Relaxed structures: RaAg2SiSe4

Films of RaAg2SiSe4 were cut with (001), (010) or (100) faces. Each has the bulk's composition, and bare surfaces. Indices refer to the conventional cell of the ordered crystal (I222). The in-plane lattice was held at the bulk's, and all atoms relaxed.

The (001) surface of RaAg2SiSe4 (I222), 12.5 Å film, relaxed in PBEsol (VASP):
24
Lattice="6.8819 0 0 0 7.2985 0 0 0 24.3924" pbc="T T F"
Se 2.082 1.324 6.664
Se 4.8 5.974 6.664
Ag 0 0 6.868
Si 3.441 0 7.933
Ra 0 3.649 8.098
Se 4.718 1.373 9.299
Se 2.164 5.926 9.299
Ag 0 0 9.771
Ag 3.441 3.649 10.486
Se 1.296 2.282 10.9
Se 5.585 5.016 10.9
Ra 3.441 0 12.196
Si 0 3.649 12.196
Se 5.585 2.282 13.492
Se 1.296 5.016 13.492
Ag 3.441 3.649 13.906
Ag 0 0 14.622
Se 2.164 1.373 15.093
Se 4.718 5.926 15.093
Ra 0 3.649 16.294
Si 3.441 0 16.46
Ag 0 0 17.525
Se 4.8 1.324 17.728
Se 2.082 5.974 17.728

The (010) surface of RaAg2SiSe4 (I222), 10.9 Å film, relaxed in r2SCAN (VASP):
24
Lattice="8.4965 0 0 0 6.9516 0 0 0 23.0198" pbc="T T F"
Se 7.107 1.257 6.34
Se 1.39 5.695 6.34
Si 0 0 7.628
Ra 4.248 0 7.823
Ag 7.073 3.325 7.815
Ag 1.424 3.627 7.815
Se 1.287 1.364 9.009
Se 7.209 5.588 9.009
Se 5.556 2.166 10.165
Se 2.941 4.786 10.165
Ag 2.704 0 11.51
Ag 5.792 0 11.51
Ra 0 3.476 11.51
Si 4.248 3.476 11.51
Se 2.941 2.166 12.854
Se 5.556 4.786 12.854
Se 7.209 1.364 14.011
Se 1.287 5.588 14.011
Ra 4.248 0 15.197
Ag 1.424 3.325 15.205
Ag 7.073 3.627 15.205
Si 0 0 15.392
Se 1.39 1.257 16.68
Se 7.107 5.695 16.68

The (010) surface of RaAg2SiSe4 (I222), 10.9 Å film, relaxed in PBEsol (VASP):
24
Lattice="8.358 0 0 0 6.8819 0 0 0 23.0198" pbc="T T F"
Se 6.981 1.271 6.4
Se 1.377 5.611 6.4
Si 0 0 7.693
Ra 4.179 0 7.874
Ag 6.95 3.251 7.959
Ag 1.408 3.631 7.959
Se 1.297 1.357 9.085
Se 7.061 5.525 9.085
Se 5.485 2.126 10.158
Se 2.873 4.756 10.158
Ag 2.657 0 11.51
Ag 5.701 0 11.51
Ra 0 3.441 11.51
Si 4.179 3.441 11.51
Se 2.873 2.126 12.862
Se 5.485 4.756 12.862
Se 7.061 1.357 13.935
Se 1.297 5.525 13.935
Ra 4.179 0 15.146
Ag 1.408 3.251 15.061
Ag 6.95 3.631 15.061
Si 0 0 15.327
Se 1.377 1.271 16.62
Se 6.981 5.611 16.62

The (100) surface of RaAg2SiSe4 (I222), 10.3 Å film, relaxed in r2SCAN (VASP):
24
Lattice="7.4478 0 0 0 8.4965 0 0 0 22.4749" pbc="T T F"
Se 1.362 2.896 6.376
Se 6.086 5.601 6.376
Si 0 4.248 7.602
Ra 0 0 7.707
Ag 3.541 2.836 7.844
Ag 3.907 5.66 7.844
Se 6.011 2.924 8.907
Se 1.436 5.572 8.907
Se 2.334 1.287 9.939
Se 5.114 7.209 9.939
Si 3.724 0 11.237
Ag 0 1.609 11.237
Ra 3.724 4.248 11.237
Ag 0 6.887 11.237
Se 5.114 1.287 12.536
Se 2.334 7.209 12.536
Se 1.436 2.924 13.568
Se 6.011 5.572 13.568
Ag 3.907 2.836 14.631
Ag 3.541 5.66 14.631
Ra 0 0 14.768
Si 0 4.248 14.873
Se 6.086 2.896 16.099
Se 1.362 5.601 16.099

The (100) surface of RaAg2SiSe4 (I222), 10.3 Å film, relaxed in PBEsol (VASP):
24
Lattice="7.2985 0 0 0 8.358 0 0 0 22.4749" pbc="T T F"
Se 1.364 2.829 6.382
Se 5.934 5.529 6.382
Si 0 4.179 7.615
Ra 0 0 7.739
Ag 3.457 2.783 7.896
Ag 3.842 5.575 7.896
Se 5.868 2.855 8.933
Se 1.431 5.503 8.933
Se 2.256 1.292 9.937
Se 5.042 7.066 9.937
Si 3.649 0 11.237
Ag 0 1.561 11.237
Ra 3.649 4.179 11.237
Ag 0 6.797 11.237
Se 5.042 1.292 12.538
Se 2.256 7.066 12.538
Se 1.431 2.855 13.542
Se 5.868 5.503 13.542
Ag 3.842 2.783 14.579
Ag 3.457 5.575 14.579
Ra 0 0 14.735
Si 0 4.179 14.86
Se 5.934 2.829 16.093
Se 1.364 5.529 16.093
